Relaxed point defects in ThOs4Sb12 (Im-3)

Each is one defect in a periodic cell, named by the atoms that it adds and removes. Nearby atoms may have rearranged, and its site needn't be the most stable one. Unless it was free, the lattice is the bulk crystal's, which may come from another functional.

Th in place of one Os atom (Os15Sb48Th5, charge +3, atomic moments summing to 0.7 μB), loosely relaxed in r2SCAN+rVV10:
68
Lattice="-9.3102 -9.3102 0 -9.3102 0 -9.3102 0 -9.3102 -9.3102" pbc="T T T"
Sb -12.54 -13.978 -17.118
Sb -15.46 -13.948 -17.09
Th -16.917 -16.759 -16.703
Os -11.634 -11.65 -16.306
Sb -13.974 -17.093 -15.483
Sb -10.743 -9.313 -15.522
Sb -13.957 -10.797 -15.415
Sb -7.956 -9.698 -14.912
Sb -17.116 -12.503 -13.971
Sb -10.782 -12.513 -13.979
Sb -7.817 -6.111 -13.894
Th -13.864 -13.909 -13.848
Sb -13.976 -17.126 -12.542
Sb -13.976 -10.787 -12.503
Sb -4.644 -10.781 -12.478
Sb -10.766 -9.321 -12.452
Sb -7.861 -9.357 -12.169
Os -11.648 -16.302 -11.675
Os -11.653 -11.659 -11.663
Os -11.584 -6.964 -11.695
Os -6.924 -11.721 -11.602
Os -16.307 -11.645 -11.641
Os -6.956 -6.988 -11.593
Sb -9.302 -15.464 -10.87
Sb -15.401 -13.96 -10.787
Sb -12.503 -13.981 -10.775
Sb -9.308 -12.444 -10.815
Sb -9.283 -6.167 -10.788
Sb -12.484 -4.664 -10.79
Sb -9.284 -3.298 -10.83
Sb -15.045 -7.981 -9.584
Sb -12.276 -7.858 -9.359
Sb -15.505 -10.79 -9.296
Sb -12.479 -10.785 -9.323
Sb -6.173 -10.802 -9.291
Sb -3.293 -10.819 -9.292
Sb -6.072 -7.867 -9.297
Sb -3.136 -7.847 -9.335
Th -9.238 -9.132 -9.168
Sb -9.708 -14.891 -8.137
Sb -9.337 -12.176 -7.876
Sb -9.303 -3.166 -7.851
Sb -9.301 -6.098 -7.846
Sb -6.145 -4.669 -7.808
Sb -3.285 -4.607 -7.77
Os -11.696 -11.588 -6.954
Os -6.981 -11.608 -6.968
Os -11.617 -6.972 -7.004
Os -6.988 -7.003 -7.004
Os -2.267 -6.981 -7.022
Os -6.982 -2.362 -6.935
Sb -10.792 -9.283 -6.172
Sb -4.628 -7.802 -6.176
Sb -7.847 -9.302 -6.097
Sb -4.675 -1.457 -6.093
Sb -7.812 -6.186 -4.679
Sb -10.799 -6.121 -4.678
Sb -1.465 -6.101 -4.692
Sb -1.484 -3.187 -4.664
Sb -7.793 -3.305 -4.593
Th -4.667 -4.575 -4.518
Sb -10.81 -9.29 -3.303
Sb -4.592 -7.798 -3.285
Sb -7.844 -9.317 -3.159
Os -6.934 -6.99 -2.357
Os -2.28 -2.293 -2.292
Sb -6.082 -4.693 -1.437
Th -0.39 -0.402 -0.412

Th in place of one Os atom (Os15Sb48Th5, charge +1, atomic moments summing to 0.6 μB), loosely relaxed in r2SCAN+rVV10:
68
Lattice="-9.3102 -9.3102 0 -9.3102 0 -9.3102 0 -9.3102 -9.3102" pbc="T T T"
Sb -15.431 -13.954 -17.075
Sb -12.537 -13.969 -17.123
Th -16.833 -16.802 -16.809
Os -11.635 -11.639 -16.308
Sb -13.967 -17.072 -15.474
Sb -10.759 -9.289 -15.503
Sb -13.961 -10.809 -15.412
Sb -7.995 -9.66 -14.951
Sb -17.103 -15.439 -13.956
Sb -10.797 -15.423 -13.967
Sb -17.117 -12.509 -13.965
Sb -10.787 -12.507 -13.974
Th -13.914 -13.972 -13.895
Sb -13.972 -17.137 -12.529
Sb -13.979 -10.805 -12.502
Sb -4.671 -10.802 -12.485
Sb -10.788 -9.307 -12.477
Sb -7.881 -9.341 -12.205
Os -11.642 -16.302 -11.651
Os -11.585 -6.945 -11.705
Os -6.961 -11.694 -11.58
Os -16.312 -11.632 -11.633
Os -11.65 -11.642 -11.649
Os -6.962 -6.977 -11.615
Sb -9.294 -15.487 -10.794
Sb -15.409 -13.951 -10.798
Sb -12.513 -13.974 -10.797
Sb -9.322 -12.467 -10.796
Sb -9.28 -6.146 -10.797
Sb -9.308 -3.255 -10.819
Sb -14.938 -7.992 -9.646
Sb -12.189 -7.859 -9.352
Sb -15.515 -10.776 -9.284
Sb -12.48 -10.783 -9.315
Sb -6.158 -10.8 -9.281
Sb -3.262 -10.81 -9.306
Sb -6.093 -7.855 -9.305
Sb -3.148 -7.831 -9.314
Th -9.201 -9.237 -9.225
Sb -9.67 -14.937 -8.026
Sb -9.353 -12.208 -7.865
Sb -9.301 -6.111 -7.862
Sb -6.147 -4.665 -7.81
Sb -3.3 -4.594 -7.79
Sb -9.307 -3.167 -7.839
Os -6.989 -11.604 -6.966
Os -11.61 -6.964 -6.986
Os -6.998 -7 -6.999
Os -2.351 -6.937 -6.992
Os -11.708 -11.579 -6.947
Os -6.988 -2.368 -6.929
Sb -10.789 -9.277 -6.154
Sb -4.662 -7.823 -6.169
Sb -7.864 -9.3 -6.096
Sb -4.692 -1.463 -6.083
Sb -7.818 -6.165 -4.667
Sb -1.461 -6.104 -4.695
Sb -1.488 -3.186 -4.666
Th -4.609 -4.654 -4.599
Sb -7.786 -3.289 -4.587
Sb -10.809 -9.303 -3.256
Sb -4.589 -7.811 -3.288
Sb -7.852 -9.304 -3.148
Os -6.925 -6.978 -2.358
Os -2.32 -2.319 -2.322
Sb -6.082 -4.676 -1.458
Sb -3.192 -4.666 -1.489
Th -0.331 -0.327 -0.316

Th in place of one Os atom (Os15Sb48Th5, charge +5, atomic moments summing to 0.7 μB), loosely relaxed in r2SCAN+rVV10:
68
Lattice="-9.3102 -9.3102 0 -9.3102 0 -9.3102 0 -9.3102 -9.3102" pbc="T T T"
Sb -12.542 -13.979 -17.115
Th -16.924 -16.833 -16.797
Os -11.649 -11.651 -16.306
Sb -10.768 -9.315 -15.559
Sb -13.968 -10.79 -15.416
Sb -7.98 -9.691 -14.885
Sb -17.115 -12.513 -13.97
Sb -10.785 -12.519 -13.983
Sb -7.805 -6.148 -13.923
Th -13.859 -13.898 -13.833
Sb -13.976 -17.125 -12.546
Sb -13.983 -10.778 -12.506
Sb -4.65 -10.781 -12.477
Sb -10.755 -9.33 -12.417
Sb -7.851 -9.354 -12.15
Os -11.65 -16.301 -11.677
Os -11.66 -11.664 -11.667
Os -11.579 -6.964 -11.714
Os -6.93 -11.724 -11.596
Os -16.31 -11.646 -11.638
Os -6.95 -6.985 -11.6
Sb -9.307 -15.489 -10.861
Sb -15.405 -13.961 -10.783
Sb -12.506 -13.983 -10.771
Sb -9.316 -12.435 -10.8
Sb -9.279 -6.173 -10.799
Sb -12.488 -4.668 -10.788
Sb -9.287 -3.318 -10.842
Sb -14.969 -8.02 -9.64
Sb -12.214 -7.857 -9.362
Sb -15.516 -10.819 -9.294
Sb -12.463 -10.781 -9.323
Sb -6.171 -10.803 -9.288
Sb -3.309 -10.824 -9.292
Sb -3.132 -7.853 -9.34
Sb -6.049 -7.847 -9.297
Th -9.128 -9.095 -9.09
Sb -9.71 -14.881 -8.113
Sb -9.35 -12.166 -7.861
Sb -9.318 -3.165 -7.857
Sb -6.189 -13.937 -7.776
Sb -9.301 -6.074 -7.839
Sb -6.161 -4.657 -7.801
Sb -3.295 -4.601 -7.77
Os -6.994 -11.597 -6.964
Os -11.614 -6.963 -7.004
Os -6.994 -6.998 -7.003
Os -2.254 -6.983 -7.029
Os -11.71 -11.587 -6.95
Os -7.006 -2.323 -6.938
Sb -10.801 -9.281 -6.172
Sb -13.967 -7.784 -6.195
Sb -4.632 -7.792 -6.192
Sb -7.843 -9.295 -6.065
Sb -4.685 -1.445 -6.089
Sb -7.809 -6.188 -4.669
Sb -10.791 -6.123 -4.677
Sb -1.453 -6.092 -4.698
Sb -1.48 -3.183 -4.661
Sb -7.8 -3.298 -4.587
Th -4.643 -4.546 -4.516
Sb -10.826 -9.29 -3.315
Sb -4.59 -7.786 -3.3
Sb -7.855 -9.32 -3.151
Os -6.949 -6.999 -2.321
Os -2.284 -2.295 -2.289
Sb -6.083 -4.692 -1.423
Th -0.414 -0.442 -0.443

Th in place of one Sb atom (Os16Sb47Th5, charge +1), loosely relaxed in r2SCAN+rVV10:
68
Lattice="-9.3102 -9.3102 0 -9.3102 0 -9.3102 0 -9.3102 -9.3102" pbc="T T T"
Sb -15.339 -14.008 -17.152
Os -16.285 -16.355 -16.288
Os -11.631 -11.66 -16.287
Sb -7.854 -9.366 -15.498
Sb -10.77 -9.317 -15.503
Sb -13.926 -17.162 -15.379
Sb -13.953 -10.815 -15.415
Sb -17.116 -12.543 -13.965
Sb -10.769 -12.538 -13.966
Sb -17.04 -15.463 -13.923
Sb -10.812 -15.469 -13.945
Th -13.873 -13.821 -13.946
Sb -13.97 -10.808 -12.482
Sb -10.79 -9.361 -12.53
Sb -7.837 -9.372 -12.536
Sb -13.955 -7.843 -12.486
Sb -4.662 -7.846 -12.468
Os -11.642 -16.326 -11.631
Os -16.282 -11.685 -11.647
Os -11.653 -11.688 -11.642
Os -6.986 -11.682 -11.633
Os -11.605 -7.03 -11.606
Os -7.022 -7.046 -11.595
Sb -15.416 -14.007 -10.811
Sb -12.514 -14.01 -10.806
Sb -9.316 -12.498 -10.759
Sb -9.314 -6.024 -10.792
Sb -9.307 -3.116 -10.765
Sb -9.302 -15.546 -10.651
Th -9.293 -8.956 -9.666
Th -9.373 -18.54 -9.397
Sb -15.478 -10.821 -9.311
Sb -12.516 -10.799 -9.304
Sb -6.143 -10.817 -9.302
Sb -3.171 -10.787 -9.31
Sb -15.487 -7.91 -9.321
Sb -12.49 -7.888 -9.297
Sb -6.122 -7.913 -9.284
Sb -3.129 -7.856 -9.287
Sb -9.318 -11.756 -8.027
Sb -9.312 -3.172 -7.86
Sb -9.311 -6.15 -7.821
Sb -12.464 -4.68 -7.844
Sb -6.121 -4.699 -7.836
Sb -3.194 -4.68 -7.833
Th -9.209 -14.828 -7.525
Os -11.645 -6.998 -6.98
Os -6.994 -7.009 -6.971
Os -2.324 -6.999 -6.966
Os -6.98 -2.38 -6.972
Os -11.7 -11.664 -6.939
Os -6.929 -11.725 -6.945
Sb -10.763 -9.322 -6.144
Sb -7.848 -9.345 -6.135
Sb -4.667 -7.835 -6.105
Sb -4.684 -1.534 -6.087
Th -4.714 -4.695 -4.721
Sb -1.496 -3.23 -4.657
Sb -7.846 -6.161 -4.638
Sb -1.532 -6.165 -4.635
Sb -7.804 -3.24 -4.648
Sb -10.764 -9.33 -3.183
Sb -7.852 -9.349 -3.175
Sb -4.66 -1.517 -3.176
Os -6.969 -7.021 -2.339
Os -2.324 -2.349 -2.327
Sb -6.106 -4.698 -1.521
Sb -3.201 -4.682 -1.516

Th in place of one Sb atom (Os16Sb47Th5, charge +3, atomic moments summing to 1.5 μB), relaxed in r2SCAN+rVV10:
68
Lattice="-9.3102 -9.3102 0 -9.3102 0 -9.3102 0 -9.3102 -9.3102" pbc="T T T"
Sb -15.34 -13.982 -17.149
Os -16.274 -16.318 -16.265
Os -11.63 -11.648 -16.29
Sb -10.762 -9.315 -15.498
Sb -7.836 -9.342 -15.492
Sb -13.915 -17.149 -15.364
Sb -13.954 -10.802 -15.423
Th -13.845 -13.844 -13.969
Sb -17.112 -12.513 -13.957
Sb -10.772 -12.52 -13.968
Sb -10.806 -15.454 -13.943
Sb -17.033 -15.439 -13.895
Sb -13.975 -10.803 -12.485
Sb -7.836 -9.36 -12.527
Sb -10.784 -9.346 -12.524
Sb -13.952 -7.833 -12.462
Sb -4.665 -7.837 -12.453
Os -11.644 -16.311 -11.637
Os -16.299 -11.66 -11.635
Os -11.652 -11.677 -11.648
Os -6.975 -11.677 -11.642
Os -11.605 -7.027 -11.587
Os -7.018 -7.037 -11.582
Sb -15.415 -13.99 -10.811
Sb -12.51 -13.996 -10.808
Sb -9.312 -12.466 -10.771
Sb -9.313 -6.047 -10.77
Sb -9.309 -3.159 -10.776
Sb -9.309 -15.581 -10.615
Th -9.291 -8.978 -9.628
Sb -15.457 -10.81 -9.308
Sb -12.505 -10.787 -9.316
Sb -6.133 -10.805 -9.316
Sb -3.176 -10.782 -9.309
Sb -15.489 -7.893 -9.309
Sb -12.501 -7.877 -9.281
Sb -6.102 -7.89 -9.268
Sb -3.118 -7.857 -9.298
Sb -9.308 -11.845 -8.007
Sb -9.31 -6.148 -7.805
Sb -12.463 -4.668 -7.845
Sb -6.136 -4.675 -7.838
Sb -3.245 -4.664 -7.834
Sb -9.309 -3.174 -7.845
Th -9.257 -14.951 -7.47
Os -11.657 -11.664 -6.966
Os -6.954 -11.691 -6.957
Os -11.646 -6.985 -6.971
Os -6.979 -6.989 -6.962
Os -2.317 -6.984 -6.96
Os -6.975 -2.356 -6.973
Sb -10.755 -9.306 -6.144
Sb -7.852 -9.318 -6.137
Sb -4.67 -7.818 -6.072
Sb -4.664 -1.511 -6.105
Th -4.795 -4.623 -4.676
Sb -7.821 -3.21 -4.653
Sb -1.503 -3.209 -4.65
Sb -7.849 -6.142 -4.63
Sb -1.578 -6.129 -4.592
Sb -10.771 -9.316 -3.192
Sb -7.847 -9.33 -3.19
Sb -4.651 -1.497 -3.18
Os -6.976 -7.008 -2.33
Os -2.318 -2.335 -2.319
Sb -6.114 -4.688 -1.5
Sb -3.204 -4.67 -1.51
Th -9.321 -9.404 -0.166

Th in place of one Sb atom (Os16Sb47Th5, charge -1), loosely relaxed in r2SCAN+rVV10:
68
Lattice="-9.3102 -9.3102 0 -9.3102 0 -9.3102 0 -9.3102 -9.3102" pbc="T T T"
Sb -15.415 -14.074 -17.182
Os -16.362 -16.431 -16.359
Os -11.659 -11.717 -16.288
Sb -13.982 -10.835 -15.46
Sb -10.804 -9.424 -15.356
Sb -7.823 -9.436 -15.362
Sb -17.083 -12.594 -14.01
Sb -10.769 -12.603 -13.993
Sb -10.892 -6.251 -13.965
Sb -7.744 -6.245 -13.97
Th -13.824 -13.812 -13.892
Sb -13.964 -17.148 -12.532
Sb -13.969 -10.808 -12.525
Sb -10.765 -9.405 -12.42
Sb -7.851 -9.409 -12.431
Os -11.652 -16.34 -11.659
Os -16.257 -11.732 -11.707
Os -11.672 -11.741 -11.693
Os -6.939 -11.739 -11.694
Os -11.605 -7.06 -11.61
Os -7.012 -7.061 -11.618
Sb -9.31 -5.959 -10.854
Sb -12.515 -14.043 -10.809
Sb -9.306 -12.517 -10.827
Sb -12.514 -4.723 -10.818
Sb -6.108 -4.721 -10.823
Sb -9.305 -3.057 -10.784
Sb -9.306 -15.405 -10.682
Th -9.282 -8.692 -9.406
Sb -15.437 -7.961 -9.366
Sb -3.177 -7.931 -9.363
Sb -6.099 -10.866 -9.34
Sb -15.499 -10.844 -9.346
Sb -12.521 -10.85 -9.333
Sb -3.123 -10.822 -9.346
Sb -6.097 -7.952 -9.318
Sb -12.505 -7.934 -9.314
Th -9.323 -17.725 -8.687
Sb -9.323 -11.545 -8.19
Sb -3.207 -4.76 -7.862
Sb -9.307 -3.075 -7.913
Sb -9.309 -6.006 -7.824
Sb -12.495 -4.727 -7.84
Sb -6.12 -4.729 -7.838
Th -9.307 -14.488 -7.233
Os -11.687 -11.751 -6.968
Os -6.948 -11.759 -6.996
Os -7.023 -7.054 -7.032
Os -2.255 -7.104 -7.049
Os -11.606 -7.04 -7.027
Os -6.956 -2.417 -6.974
Sb -10.778 -9.374 -6.108
Sb -7.848 -9.381 -6.11
Sb -13.946 -7.829 -6.134
Sb -4.671 -7.839 -6.138
Sb -4.65 -1.511 -6.149
Sb -10.793 -6.219 -4.666
Sb -7.823 -6.212 -4.669
Sb -7.814 -3.291 -4.679
Sb -1.488 -3.288 -4.692
Th -4.701 -4.444 -4.626
Sb -4.651 -7.84 -3.22
Sb -4.65 -1.489 -3.208
Sb -10.74 -9.364 -3.121
Sb -7.876 -9.375 -3.124
Os -6.97 -7.041 -2.351
Os -2.357 -2.417 -2.393
Sb -6.099 -4.735 -1.521

Th in place of one Sb atom (Os16Sb47Th5, charge -3), loosely relaxed in r2SCAN+rVV10:
68
Lattice="-9.3102 -9.3102 0 -9.3102 0 -9.3102 0 -9.3102 -9.3102" pbc="T T T"
Sb -15.436 -14.075 -17.225
Os -16.354 -16.437 -16.415
Os -11.656 -11.722 -16.277
Sb -13.982 -10.839 -15.456
Sb -10.815 -9.402 -15.376
Sb -7.83 -9.416 -15.387
Sb -16.668 -15.411 -13.964
Th -13.766 -13.821 -13.99
Sb -17.045 -12.598 -14
Sb -10.744 -12.584 -13.984
Sb -13.974 -10.829 -12.521
Sb -10.773 -9.385 -12.451
Sb -7.845 -9.387 -12.467
Sb -4.655 -7.869 -12.515
Os -11.653 -16.333 -11.672
Os -16.267 -11.732 -11.684
Os -11.662 -11.723 -11.692
Os -6.955 -11.718 -11.691
Os -11.606 -7.085 -11.56
Os -7.017 -7.088 -11.553
Sb -9.31 -5.97 -10.909
Sb -12.522 -14.035 -10.83
Sb -9.307 -12.508 -10.818
Sb -12.525 -4.733 -10.815
Sb -6.103 -4.728 -10.816
Sb -9.307 -3.074 -10.779
Sb -9.309 -15.382 -10.679
Th -9.258 -8.729 -9.525
Sb -15.429 -7.969 -9.39
Sb -3.171 -7.936 -9.377
Sb -12.524 -10.851 -9.329
Sb -6.103 -10.862 -9.336
Sb -15.504 -10.845 -9.336
Sb -3.118 -10.819 -9.334
Sb -12.5 -7.952 -9.282
Sb -6.09 -7.963 -9.283
Th -9.314 -17.637 -8.658
Sb -9.331 -11.574 -8.178
Sb -9.314 -6.06 -7.855
Sb -3.181 -4.763 -7.9
Sb -12.5 -4.73 -7.854
Sb -9.308 -3.114 -7.904
Sb -6.122 -4.732 -7.845
Os -2.285 -7.103 -7.077
Th -9.295 -14.48 -6.96
Os -11.706 -11.758 -6.968
Os -6.944 -11.762 -7.005
Os -7.022 -7.055 -7.008
Os -11.621 -7.04 -7
Os -6.962 -2.417 -6.965
Sb -10.783 -9.383 -6.104
Sb -7.861 -9.389 -6.112
Sb -13.957 -7.851 -6.129
Sb -4.677 -7.86 -6.128
Sb -4.656 -1.519 -6.135
Sb -10.785 -6.211 -4.665
Sb -7.832 -6.202 -4.668
Th -4.734 -4.486 -4.741
Sb -7.824 -3.276 -4.672
Sb -1.552 -3.314 -4.678
Sb -1.841 -6.134 -4.639
Sb -4.656 -7.865 -3.207
Sb -4.648 -1.519 -3.209
Sb -10.743 -9.369 -3.117
Sb -7.884 -9.378 -3.118
Os -6.976 -7.036 -2.363
Os -2.358 -2.419 -2.368
Sb -6.101 -4.726 -1.547

Th in place of one Sb atom (Os16Sb47Th5, charge +2, atomic moments summing to 0.7 μB), relaxed in r2SCAN+rVV10:
68
Lattice="-9.3102 -9.3102 0 -9.3102 0 -9.3102 0 -9.3102 -9.3102" pbc="T T T"
Sb -15.346 -14.009 -17.154
Os -16.297 -16.346 -16.279
Os -11.63 -11.664 -16.292
Sb -7.843 -9.366 -15.498
Sb -10.759 -9.33 -15.498
Sb -13.927 -17.147 -15.377
Sb -13.95 -10.808 -15.426
Th -13.862 -13.81 -13.965
Sb -17.12 -12.54 -13.965
Sb -10.769 -12.542 -13.969
Sb -17.047 -15.469 -13.912
Sb -10.805 -15.472 -13.945
Sb -13.971 -10.804 -12.487
Sb -10.784 -9.364 -12.527
Sb -7.834 -9.375 -12.528
Sb -13.946 -7.837 -12.473
Sb -4.658 -7.84 -12.469
Os -11.633 -16.33 -11.63
Os -16.288 -11.68 -11.649
Os -11.653 -11.69 -11.649
Os -6.978 -11.69 -11.639
Os -11.599 -7.041 -11.589
Os -7.018 -7.047 -11.589
Sb -15.413 -14.002 -10.816
Sb -12.507 -14.013 -10.81
Sb -9.313 -12.499 -10.763
Sb -9.309 -6.032 -10.78
Sb -9.307 -3.133 -10.772
Sb -9.296 -15.559 -10.632
Th -9.31 -8.96 -9.649
Sb -15.475 -10.822 -9.313
Sb -12.515 -10.799 -9.31
Sb -6.144 -10.823 -9.307
Sb -3.177 -10.797 -9.314
Sb -15.496 -7.911 -9.317
Sb -12.502 -7.891 -9.286
Sb -6.11 -7.913 -9.28
Sb -3.133 -7.865 -9.303
Sb -9.32 -11.774 -8.029
Sb -9.308 -3.181 -7.858
Sb -9.308 -6.154 -7.811
Sb -12.466 -4.683 -7.846
Sb -6.124 -4.691 -7.84
Sb -3.22 -4.67 -7.836
Th -9.229 -14.843 -7.493
Os -11.644 -6.997 -6.978
Os -6.976 -7.005 -6.975
Os -2.3 -6.999 -6.977
Os -6.978 -2.378 -6.972
Os -11.7 -11.664 -6.942
Os -6.932 -11.722 -6.947
Sb -10.762 -9.321 -6.154
Sb -7.852 -9.341 -6.147
Sb -4.658 -7.82 -6.086
Sb -4.682 -1.515 -6.095
Th -4.745 -4.607 -4.696
Sb -7.814 -3.234 -4.652
Sb -1.497 -3.228 -4.66
Sb -7.84 -6.158 -4.64
Sb -1.557 -6.156 -4.608
Sb -10.764 -9.332 -3.197
Sb -7.849 -9.346 -3.188
Sb -4.657 -1.503 -3.174
Os -6.964 -7.023 -2.341
Os -2.323 -2.352 -2.329
Sb -6.104 -4.702 -1.514
Sb -3.199 -4.686 -1.514
Th -9.377 -9.292 -0.133

Th in place of one Sb atom (Os16Sb47Th5, charge -2, atomic moments summing to 0.7 μB), loosely relaxed in r2SCAN+rVV10:
68
Lattice="-9.3102 -9.3102 0 -9.3102 0 -9.3102 0 -9.3102 -9.3102" pbc="T T T"
Sb -15.425 -14.071 -17.206
Os -16.349 -16.43 -16.377
Os -11.658 -11.722 -16.281
Sb -13.98 -10.838 -15.456
Sb -10.809 -9.415 -15.369
Sb -7.824 -9.428 -15.377
Sb -16.931 -15.497 -13.967
Th -13.835 -13.844 -13.961
Sb -17.054 -12.602 -14.006
Sb -10.766 -12.6 -13.986
Sb -13.962 -17.165 -12.521
Sb -13.97 -10.821 -12.525
Sb -7.847 -9.398 -12.455
Sb -10.77 -9.395 -12.438
Os -11.651 -16.338 -11.662
Os -16.261 -11.73 -11.694
Os -11.667 -11.729 -11.69
Os -6.95 -11.725 -11.689
Os -11.604 -7.068 -11.593
Os -7.012 -7.068 -11.594
Sb -9.31 -5.956 -10.87
Sb -12.521 -14.038 -10.83
Sb -9.308 -12.508 -10.819
Sb -12.523 -4.727 -10.818
Sb -6.103 -4.721 -10.822
Sb -9.306 -3.056 -10.779
Sb -9.309 -15.386 -10.681
Th -9.247 -8.714 -9.485
Sb -15.425 -7.964 -9.372
Sb -3.17 -7.935 -9.368
Sb -6.1 -10.859 -9.337
Sb -15.502 -10.844 -9.34
Sb -12.523 -10.848 -9.331
Sb -3.119 -10.821 -9.339
Sb -12.491 -7.944 -9.3
Sb -6.09 -7.95 -9.301
Th -9.308 -17.677 -8.673
Sb -9.329 -11.544 -8.183
Sb -3.197 -4.761 -7.889
Sb -9.307 -3.098 -7.904
Sb -9.313 -6.04 -7.834
Sb -12.497 -4.73 -7.845
Sb -6.122 -4.731 -7.842
Th -9.308 -14.463 -7.093
Os -2.275 -7.102 -7.058
Os -11.697 -11.755 -6.968
Os -6.945 -11.756 -7.002
Os -7.022 -7.054 -7.018
Os -11.615 -7.041 -7.011
Os -6.957 -2.418 -6.967
Sb -10.78 -9.379 -6.104
Sb -7.854 -9.384 -6.108
Sb -13.949 -7.843 -6.129
Sb -4.675 -7.849 -6.13
Sb -4.652 -1.517 -6.141
Sb -10.791 -6.216 -4.662
Sb -7.828 -6.207 -4.662
Th -4.693 -4.474 -4.698
Sb -7.818 -3.288 -4.673
Sb -1.525 -3.31 -4.684
Sb -1.677 -6.201 -4.65
Sb -4.655 -7.851 -3.212
Sb -4.65 -1.506 -3.206
Sb -10.74 -9.368 -3.119
Sb -7.88 -9.376 -3.118
Os -2.359 -2.418 -2.38
Os -6.974 -7.039 -2.349
Sb -6.1 -4.729 -1.537

Os in place of one Th atom (Os17Sb48Th3, charge -2), loosely relaxed in r2SCAN+rVV10:
68
Lattice="-9.3102 -9.3102 0 -9.3102 0 -9.3102 0 -9.3102 -9.3102" pbc="T T T"
Sb -15.35 -13.96 -17.134
Os -16.201 -16.254 -16.258
Os -11.589 -11.652 -16.347
Sb -10.598 -9.316 -15.754
Sb -7.773 -9.32 -15.531
Sb -13.903 -10.802 -15.423
Sb -10.82 -12.509 -13.982
Sb -7.847 -12.485 -13.972
Sb -7.859 -6.13 -13.976
Sb -10.848 -15.449 -13.95
Th -14.253 -13.926 -13.939
Sb -10.669 -9.318 -12.569
Sb -13.909 -17.139 -12.513
Sb -13.896 -10.796 -12.506
Sb -7.807 -9.322 -12.531
Sb -13.9 -7.82 -12.515
Os -16.196 -11.694 -11.674
Os -6.924 -11.662 -11.673
Os -6.936 -6.977 -11.669
Os -11.599 -16.303 -11.581
Os -11.572 -11.612 -11.632
Os -11.575 -7.029 -11.628
Sb -15.357 -13.987 -10.796
Sb -12.456 -13.923 -10.827
Sb -9.253 -12.496 -10.764
Sb -9.262 -6.113 -10.775
Sb -12.45 -4.715 -10.821
Sb -9.234 -15.491 -10.732
Sb -9.229 -3.124 -10.731
Sb -3.396 -11.077 -9.309
Sb -15.518 -10.767 -9.311
Sb -12.534 -10.789 -9.31
Sb -6.279 -10.769 -9.311
Os -1.696 -9.282 -9.31
Th -9.712 -9.223 -9.297
Sb -15.522 -7.881 -9.311
Sb -6.26 -7.89 -9.311
Sb -12.558 -7.827 -9.31
Sb -3.413 -7.51 -9.31
Sb -9.235 -15.495 -7.887
Sb -9.254 -12.498 -7.857
Sb -9.229 -3.126 -7.891
Sb -12.452 -13.923 -7.793
Sb -9.262 -6.113 -7.846
Sb -12.449 -4.718 -7.794
Sb -6.044 -4.678 -7.825
Os -11.572 -11.612 -6.987
Os -11.572 -7.032 -6.995
Os -6.937 -6.979 -6.953
Os -2.291 -6.992 -7.039
Os -6.924 -11.663 -6.946
Os -6.886 -2.384 -6.947
Sb -13.896 -10.794 -6.112
Sb -7.81 -9.322 -6.089
Sb -13.899 -7.819 -6.11
Sb -4.6 -7.828 -6.112
Sb -10.674 -9.318 -6.045
Sb -1.537 -6.141 -4.672
Th -4.932 -4.621 -4.683
Sb -7.851 -12.485 -4.647
Sb -7.859 -6.13 -4.648
Sb -1.512 -3.2 -4.637
Sb -4.594 -1.493 -3.195
Sb -7.771 -9.319 -3.086
Sb -10.596 -9.316 -2.87
Os -6.89 -6.943 -2.364
Os -2.277 -2.339 -2.273
Sb -6.042 -4.649 -1.49

Os in place of one Th atom (Os17Sb48Th3, charge -4), loosely relaxed in r2SCAN+rVV10:
68
Lattice="-9.3102 -9.3102 0 -9.3102 0 -9.3102 0 -9.3102 -9.3102" pbc="T T T"
Sb -15.368 -13.942 -17.102
Os -16.222 -16.262 -16.326
Os -11.642 -11.719 -16.272
Sb -10.638 -9.364 -15.563
Sb -7.79 -9.32 -15.528
Sb -13.954 -10.82 -15.426
Sb -17.129 -15.41 -14.031
Sb -10.81 -12.54 -13.98
Th -14.071 -13.923 -13.759
Sb -13.9 -17.101 -12.611
Sb -13.925 -10.762 -12.524
Sb -10.652 -9.31 -12.492
Sb -7.797 -9.303 -12.543
Os -11.68 -16.107 -11.769
Os -16.217 -11.672 -11.686
Os -6.898 -11.662 -11.728
Os -11.602 -11.606 -11.668
Os -11.587 -7.008 -11.691
Os -6.896 -6.948 -11.733
Sb -9.274 -15.412 -10.838
Sb -15.384 -13.965 -10.783
Sb -12.485 -13.882 -10.8
Sb -9.257 -12.448 -10.8
Sb -9.246 -6.152 -10.827
Sb -12.458 -4.725 -10.817
Sb -9.243 -3.149 -10.758
Sb -15.522 -7.873 -9.365
Sb -12.555 -7.851 -9.393
Sb -6.147 -7.885 -9.378
Sb -3.14 -7.665 -9.436
Sb -3.504 -11.189 -9.278
Sb -15.519 -10.757 -9.333
Sb -12.533 -10.783 -9.342
Sb -6.371 -10.722 -9.348
Os -1.622 -9.624 -8.982
Th -9.692 -9.222 -8.854
Sb -9.252 -15.56 -7.973
Sb -9.282 -12.549 -7.896
Sb -9.243 -6.082 -7.923
Sb -9.261 -3.07 -7.913
Sb -12.477 -4.747 -7.788
Sb -6.04 -4.685 -7.81
Sb -3.15 -4.662 -7.779
Os -11.539 -7.067 -7.102
Os -2.269 -7.039 -7.07
Os -11.585 -11.628 -7.031
Os -6.986 -11.637 -6.977
Os -6.944 -7.011 -7.018
Os -6.896 -2.377 -6.977
Sb -13.899 -7.808 -6.194
Sb -4.601 -7.84 -6.187
Sb -13.9 -10.795 -6.143
Sb -7.864 -9.314 -6.061
Sb -10.758 -9.327 -5.891
Sb -10.78 -6.166 -4.762
Sb -7.825 -12.488 -4.665
Sb -7.814 -6.119 -4.713
Sb -1.518 -6.113 -4.719
Sb -7.836 -3.179 -4.693
Sb -1.497 -3.145 -4.639
Th -4.877 -4.524 -4.526
Sb -4.605 -7.791 -3.28
Sb -4.568 -1.446 -3.203
Sb -7.844 -9.296 -3.041
Os -6.9 -6.916 -2.406
Sb -10.58 -9.207 -2.294
Os -2.302 -2.345 -2.252
Sb -6.06 -4.636 -1.467
